Relaxed structures: Im-3m Fe(111) on P21/m Pt6Si5(001)

3 cells of Fe(111) on 2 of Pt6Si5(001), with [11-2] along [010]; the film is strained by +1.9% and +0.6% in the plane and −1.4% along its normal. The learned potential PET-MAD placed the film on the substrate, for up to three pairs of terminations. DFT then relaxed up to 6 Å on each side of the interface, with the rest of the substrate held and the rest of the film rigid, and the same atoms of each slab alone.

The interface (42 Fe, 24 Pt and 20 Si atoms), relaxed in r2SCAN+rVV10:
86
Lattice="-7.0362 0 0 -3.5181 -6.1741 0 0 0 40.32" pbc="T T F"
Pt -7.907 -3.533 7.425
Pt -4.389 -3.533 7.425
Si -6.147 -1.994 7.415
Si -2.629 -1.994 7.415
Pt -9.669 -5.85 7.851
Pt -6.151 -5.85 7.851
Si -7.91 -5.225 9.422
Si -4.391 -5.225 9.422
Pt -4.397 -1.39 9.375
Pt -0.879 -1.39 9.375
Pt -6.152 -3.668 9.722
Pt -2.634 -3.668 9.722
Si -6.156 -1.727 11.077
Si -2.638 -1.727 11.077
Si -6.157 -4.484 11.92
Si -2.639 -4.484 11.92
Pt -4.399 -0.176 11.883
Pt -0.881 -0.176 11.883
Pt -6.157 -1.902 13.476
Pt -2.639 -1.902 13.476
Pt -7.916 -4.231 13.551
Pt -4.398 -4.231 13.551
Si -4.398 -0.448 14.38
Si -0.88 -0.448 14.38
Si -6.157 -3.55 15.239
Si -2.639 -3.55 15.239
Pt -4.373 -5.014 16.165
Pt -7.965 -4.989 16.273
Pt -6.076 -1.267 16.302
Pt -2.65 -1.298 16.26
Si -7.875 -2.549 17.17
Si -4.304 -2.588 17.463
Si -6.215 -5.702 17.857
Si -9.547 -5.664 18.153
Pt -4.463 -4.506 18.824
Pt -7.783 -3.964 18.988
Pt -5.83 -1.704 19.218
Pt -3.158 -2.657 20.108
Si -0.996 -1.604 20.096
Pt -2.795 -0.02 20.145
Pt -9.395 -5.472 20.672
Si -4.662 -1.381 21.476
Si -4.641 -5.46 21.64
Si -8.172 -3.532 21.609
Fe -6.962 -1.439 22.191
Fe -3.511 -3.53 22.431
Fe -7.094 -5.496 22.452
Fe -2.311 -1.394 22.929
Fe -5.869 -3.474 23.065
Fe -9.407 -5.556 23.22
Fe -4.657 -1.434 23.919
Fe -4.716 -5.556 23.997
Fe -8.219 -3.451 23.974
Fe -7.03 -1.426 24.732
Fe -7.047 -5.533 24.8
Fe -3.521 -3.477 24.792
Fe -2.339 -1.421 25.542
Fe -9.39 -5.545 25.605
Fe -5.869 -3.466 25.564
Fe -4.699 -5.538 26.405
Fe -8.212 -3.474 26.402
Fe -4.69 -1.421 26.395
Fe -7.041 -5.536 27.222
Fe -3.525 -3.472 27.217
Fe -7.043 -1.422 27.205
Fe -9.393 -5.535 28.027
Fe -5.875 -3.477 28.027
Fe -2.357 -1.419 28.027
Fe -4.703 -5.535 28.84
Fe -8.221 -3.477 28.84
Fe -4.703 -1.419 28.84
Fe -7.048 -5.535 29.652
Fe -3.53 -3.477 29.652
Fe -7.048 -1.419 29.652
Fe -9.393 -5.535 30.465
Fe -5.875 -3.477 30.465
Fe -2.357 -1.419 30.465
Fe -4.703 -5.535 31.278
Fe -8.221 -3.477 31.278
Fe -4.703 -1.419 31.278
Fe -7.048 -5.535 32.09
Fe -3.53 -3.477 32.09
Fe -7.048 -1.419 32.09
Fe -9.393 -5.535 32.903
Fe -5.875 -3.477 32.903
Fe -2.357 -1.419 32.903

The slab of P21/m Pt6Si5(001) alone (24 Pt and 20 Si atoms), relaxed in r2SCAN+rVV10:
44
Lattice="-7.0362 0 0 -3.5181 -6.1741 0 0 0 26.88" pbc="T T F"
Pt -7.907 -3.533 6.516
Pt -4.389 -3.533 6.516
Si -6.147 -1.994 6.506
Si -2.629 -1.994 6.506
Pt -9.669 -5.85 6.943
Pt -6.151 -5.85 6.943
Si -7.91 -5.225 8.514
Si -4.391 -5.225 8.514
Pt -4.397 -1.39 8.466
Pt -0.879 -1.39 8.466
Pt -6.152 -3.668 8.813
Pt -2.634 -3.668 8.813
Si -6.156 -1.727 10.169
Si -2.638 -1.727 10.169
Si -6.157 -4.484 11.011
Si -2.639 -4.484 11.011
Pt -4.399 -0.176 10.974
Pt -0.881 -0.176 10.974
Pt -7.916 -4.231 12.642
Pt -4.398 -4.231 12.642
Pt -6.157 -1.902 12.567
Pt -2.639 -1.902 12.567
Si -4.398 -0.448 13.472
Si -0.88 -0.448 13.472
Si -6.157 -3.55 14.33
Si -2.639 -3.55 14.33
Pt -7.915 -4.963 15.291
Pt -4.396 -4.969 15.298
Pt -6.14 -1.226 15.33
Pt -2.649 -1.225 15.329
Si -7.91 -2.636 16.287
Si -4.393 -2.545 16.368
Si -9.681 -5.775 17.251
Si -6.126 -5.78 17.255
Pt -4.385 -4.249 17.941
Pt -7.9 -4.346 17.961
Pt -6.379 -1.891 18.136
Pt -2.401 -1.9 18.134
Si -4.391 -2.065 19.536
Pt -9.586 -5.834 19.8
Pt -6.223 -5.841 19.801
Si -0.875 -1.533 20.027
Si -4.391 -4.416 20.389
Si -7.904 -4.14 20.354

The strained slab of Im-3m Fe(111) alone (42 Fe atoms), relaxed in r2SCAN+rVV10:
42
Lattice="-7.0362 0 0 -3.5181 -6.1741 0 0 0 24" pbc="T T F"
Fe -7.008 -5.545 6.809
Fe -3.489 -3.488 6.81
Fe -7.009 -1.429 6.81
Fe -9.355 -5.536 7.578
Fe -5.835 -3.477 7.579
Fe -2.32 -1.418 7.578
Fe -4.67 -5.53 8.21
Fe -8.188 -3.472 8.209
Fe -4.67 -1.413 8.21
Fe -7.017 -5.53 9.135
Fe -3.498 -3.473 9.135
Fe -7.017 -1.415 9.135
Fe -9.362 -5.53 9.968
Fe -5.843 -3.472 9.968
Fe -2.326 -1.413 9.968
Fe -4.676 -5.532 10.76
Fe -8.195 -3.473 10.761
Fe -4.677 -1.415 10.761
Fe -7.025 -5.533 11.594
Fe -3.507 -3.475 11.595
Fe -7.025 -1.417 11.595
Fe -9.372 -5.535 12.406
Fe -5.854 -3.477 12.406
Fe -2.336 -1.419 12.406
Fe -4.681 -5.535 13.219
Fe -8.199 -3.477 13.219
Fe -4.681 -1.419 13.219
Fe -7.027 -5.535 14.031
Fe -3.509 -3.477 14.031
Fe -7.027 -1.419 14.031
Fe -9.372 -5.535 14.844
Fe -5.854 -3.477 14.844
Fe -2.336 -1.419 14.844
Fe -4.681 -5.535 15.656
Fe -8.199 -3.477 15.656
Fe -4.681 -1.419 15.656
Fe -7.027 -5.535 16.469
Fe -3.509 -3.477 16.469
Fe -7.027 -1.419 16.469
Fe -9.372 -5.535 17.282
Fe -5.854 -3.477 17.282
Fe -2.336 -1.419 17.282

The interface (42 Fe, 24 Pt and 20 Si atoms), relaxed in r2SCAN+rVV10:
86
Lattice="-7.0362 0 0 -3.5181 -6.1741 0 0 0 40.32" pbc="T T F"
Pt -7.912 -1.562 7.288
Pt -4.394 -1.562 7.288
Si -7.911 -5.386 7.41
Si -4.393 -5.386 7.41
Pt -6.153 -3.828 7.452
Pt -2.635 -3.828 7.452
Si -6.154 -1.814 8.825
Si -2.636 -1.814 8.825
Si -6.157 -4.603 9.661
Si -2.639 -4.603 9.661
Pt -4.4 -0.195 9.751
Pt -0.882 -0.195 9.751
Pt -7.918 -4.189 11.333
Pt -4.399 -4.189 11.333
Pt -6.157 -1.91 11.26
Pt -2.639 -1.91 11.26
Si -4.398 -0.448 12.182
Si -0.88 -0.448 12.182
Si -6.157 -3.55 13.04
Si -2.639 -3.55 13.04
Pt -6.157 -1.218 14.005
Pt -2.639 -1.218 14.005
Pt -7.916 -4.956 14.053
Pt -4.398 -4.956 14.053
Si -7.916 -2.625 15.018
Si -4.398 -2.625 15.018
Si -9.675 -5.726 15.877
Si -6.157 -5.726 15.877
Pt -7.914 -4.246 16.722
Pt -2.982 -1.836 16.75
Pt -4.393 -4.357 16.81
Pt -5.92 -1.802 16.76
Si -7.966 -2.03 17.869
Pt -6.226 -5.92 18.425
Si -4.491 -1.348 18.642
Pt -10.165 -6.088 18.83
Si -8.264 -4.549 19.12
Si -4.612 -4.271 19.341
Pt -1.469 -2.057 20.106
Pt -4.352 -2.386 20.737
Pt -6.581 -4.549 20.813
Si -6.398 -1.13 20.909
Pt -9.471 -4.511 21.335
Si -2.393 -0.489 21.722
Fe -4.667 -0.309 22.416
Fe -4.671 -4.453 22.511
Fe -8.05 -2.466 22.541
Fe -3.398 -2.371 23.204
Fe -6.981 -0.351 23.168
Fe -6.983 -4.501 23.332
Fe -9.33 -4.456 24.036
Fe -5.772 -2.396 23.952
Fe -2.268 -0.343 24.097
Fe -4.612 -4.442 24.897
Fe -8.123 -2.406 24.901
Fe -4.631 -0.336 24.877
Fe -6.962 -4.447 25.719
Fe -3.447 -2.385 25.687
Fe -6.958 -0.341 25.673
Fe -9.314 -4.452 26.508
Fe -5.789 -2.385 26.502
Fe -2.271 -0.336 26.517
Fe -4.622 -4.447 27.33
Fe -8.141 -2.391 27.336
Fe -4.627 -0.334 27.331
Fe -6.975 -4.45 28.143
Fe -3.457 -2.392 28.143
Fe -6.975 -0.334 28.143
Fe -9.321 -4.45 28.955
Fe -5.803 -2.392 28.955
Fe -2.285 -0.334 28.955
Fe -4.63 -4.45 29.768
Fe -8.148 -2.392 29.768
Fe -4.63 -0.334 29.768
Fe -6.975 -4.45 30.58
Fe -3.457 -2.392 30.58
Fe -6.975 -0.334 30.58
Fe -9.321 -4.45 31.393
Fe -5.803 -2.392 31.393
Fe -2.285 -0.334 31.393
Fe -4.63 -4.45 32.206
Fe -8.148 -2.392 32.206
Fe -4.63 -0.334 32.206
Fe -6.975 -4.45 33.018
Fe -3.457 -2.392 33.018
Fe -6.975 -0.334 33.018

The slab of P21/m Pt6Si5(001) alone (24 Pt and 20 Si atoms), relaxed in r2SCAN+rVV10:
44
Lattice="-7.0362 0 0 -3.5181 -6.1741 0 0 0 26.88" pbc="T T F"
Pt -7.912 -1.562 6.692
Pt -4.394 -1.562 6.692
Si -7.911 -5.386 6.814
Si -4.393 -5.386 6.814
Pt -6.153 -3.828 6.856
Pt -2.635 -3.828 6.856
Si -6.154 -1.814 8.229
Si -2.636 -1.814 8.229
Si -6.157 -4.603 9.064
Si -2.639 -4.603 9.064
Pt -4.4 -0.195 9.154
Pt -0.882 -0.195 9.154
Pt -7.918 -4.189 10.737
Pt -4.399 -4.189 10.737
Pt -6.157 -1.91 10.663
Pt -2.639 -1.91 10.663
Si -4.398 -0.448 11.585
Si -0.88 -0.448 11.585
Si -6.157 -3.55 12.444
Si -2.639 -3.55 12.444
Pt -6.157 -1.218 13.409
Pt -2.639 -1.218 13.409
Pt -7.916 -4.956 13.457
Pt -4.398 -4.956 13.457
Si -7.916 -2.625 14.422
Si -4.398 -2.625 14.422
Si -9.675 -5.726 15.28
Si -6.157 -5.726 15.28
Pt -6.155 -1.978 16.126
Pt -2.633 -1.976 16.127
Pt -7.917 -4.262 16.21
Pt -4.397 -4.26 16.21
Pt -9.678 -5.972 17.704
Pt -6.162 -5.967 17.705
Si -7.918 -1.552 17.799
Si -4.397 -1.558 17.796
Si -7.917 -4.346 18.629
Si -4.396 -4.348 18.629
Pt -7.925 -2.338 20.011
Pt -4.391 -2.338 20.009
Pt -6.156 -4.603 20.133
Pt -2.638 -4.616 20.131
Si -6.157 -0.802 20.066
Si -2.64 -0.785 20.07

The interface (42 Fe, 24 Pt and 20 Si atoms), relaxed in r2SCAN+rVV10:
86
Lattice="-7.0362 0 0 -3.5181 -6.1741 0 0 0 40.32" pbc="T T F"
Si -6.152 -2.916 7.052
Si -2.634 -2.916 7.052
Si -9.671 -5.461 7.622
Si -6.153 -5.461 7.622
Pt -4.393 -1.258 7.636
Pt -0.875 -1.258 7.636
Pt -7.918 -5.247 9.346
Pt -4.4 -5.247 9.346
Pt -6.155 -2.849 9.422
Pt -2.637 -2.849 9.422
Si -4.395 -1.377 10.185
Si -0.877 -1.377 10.185
Si -6.155 -4.529 11.083
Si -2.637 -4.529 11.083
Pt -7.916 -5.904 12.121
Pt -4.398 -5.904 12.121
Pt -6.157 -2.167 12.072
Pt -2.639 -2.167 12.072
Si -7.916 -3.573 13.086
Si -4.398 -3.573 13.086
Si -6.157 -0.5 13.944
Si -2.639 -0.5 13.944
Pt -7.916 -5.221 14.848
Pt -4.398 -5.221 14.848
Pt -6.157 -2.892 14.774
Pt -2.639 -2.892 14.774
Si -7.942 -2.577 16.42
Pt -6.154 -0.757 16.441
Pt -2.634 -0.745 16.363
Si -4.357 -2.553 16.465
Si -7.942 -5.418 17.32
Si -4.374 -5.332 17.269
Pt -8.132 -3.393 18.585
Pt -4.205 -3.349 18.664
Si -6.185 -2.01 18.746
Pt -6.104 -5.819 18.827
Pt -9.782 -5.84 18.996
Si -2.586 -1.782 19.737
Pt -6.225 -3.817 20.554
Pt -4.679 -1.29 20.835
Si -4.338 -5.152 20.965
Pt -2.308 -3.895 21.005
Pt -7.596 -1.39 21.226
Si -7.458 -5.456 21.844
Fe -2.704 -1.718 22.53
Fe -9.741 -5.873 22.634
Fe -6.051 -3.627 22.91
Fe -5.026 -5.816 23.355
Fe -8.489 -3.735 23.438
Fe -4.953 -1.583 23.476
Fe -3.809 -3.741 24.148
Fe -7.343 -1.666 24.162
Fe -7.32 -5.756 24.253
Fe -2.64 -1.683 25.035
Fe -9.69 -5.793 25.072
Fe -6.152 -3.715 25.175
Fe -4.989 -5.807 25.864
Fe -8.522 -3.735 25.886
Fe -4.975 -1.666 25.899
Fe -7.336 -5.797 26.705
Fe -3.823 -3.743 26.693
Fe -7.341 -1.679 26.689
Fe -9.692 -5.799 27.518
Fe -2.65 -1.686 27.511
Fe -6.173 -3.741 27.553
Fe -5.006 -5.802 28.333
Fe -8.524 -3.744 28.333
Fe -5.006 -1.686 28.333
Fe -7.351 -5.802 29.146
Fe -3.833 -3.744 29.146
Fe -7.351 -1.686 29.146
Fe -9.696 -5.802 29.958
Fe -6.178 -3.744 29.958
Fe -2.66 -1.686 29.958
Fe -5.006 -5.802 30.771
Fe -8.524 -3.744 30.771
Fe -5.006 -1.686 30.771
Fe -7.351 -5.802 31.583
Fe -3.833 -3.744 31.583
Fe -7.351 -1.686 31.583
Fe -9.696 -5.802 32.396
Fe -6.178 -3.744 32.396
Fe -2.66 -1.686 32.396
Fe -5.006 -5.802 33.208
Fe -8.524 -3.744 33.208
Fe -5.006 -1.686 33.208

The slab of P21/m Pt6Si5(001) alone (24 Pt and 20 Si atoms), relaxed in r2SCAN+rVV10:
44
Lattice="-7.0362 0 0 -3.5181 -6.1741 0 0 0 26.88" pbc="T T F"
Si -6.152 -2.916 6.502
Si -2.634 -2.916 6.502
Si -9.671 -5.461 7.071
Si -6.153 -5.461 7.071
Pt -4.393 -1.258 7.086
Pt -0.875 -1.258 7.086
Pt -7.918 -5.247 8.795
Pt -4.4 -5.247 8.795
Pt -6.155 -2.849 8.872
Pt -2.637 -2.849 8.872
Si -4.395 -1.377 9.635
Si -0.877 -1.377 9.635
Si -6.155 -4.529 10.533
Si -2.637 -4.529 10.533
Pt -6.157 -2.167 11.522
Pt -2.639 -2.167 11.522
Pt -7.916 -5.904 11.571
Pt -4.398 -5.904 11.571
Si -7.916 -3.573 12.536
Si -4.398 -3.573 12.536
Si -6.157 -0.5 13.394
Si -2.639 -0.5 13.394
Pt -6.157 -2.892 14.223
Pt -2.639 -2.892 14.223
Pt -7.916 -5.221 14.298
Pt -4.398 -5.221 14.298
Si -7.918 -2.613 15.86
Si -4.4 -2.614 15.86
Pt -6.159 -0.744 15.899
Pt -2.641 -0.743 15.899
Si -7.917 -5.351 16.691
Si -4.398 -5.351 16.691
Pt -7.911 -3.425 18.052
Pt -4.392 -3.425 18.052
Si -6.151 -1.866 18.299
Si -2.633 -1.865 18.294
Pt -9.671 -5.699 18.398
Pt -6.153 -5.697 18.397
Pt -4.387 -1.248 19.9
Pt -0.874 -1.248 19.9
Pt -6.153 -3.598 20.3
Pt -2.635 -3.6 20.3
Si -7.911 -5.12 20.41
Si -4.395 -5.121 20.411
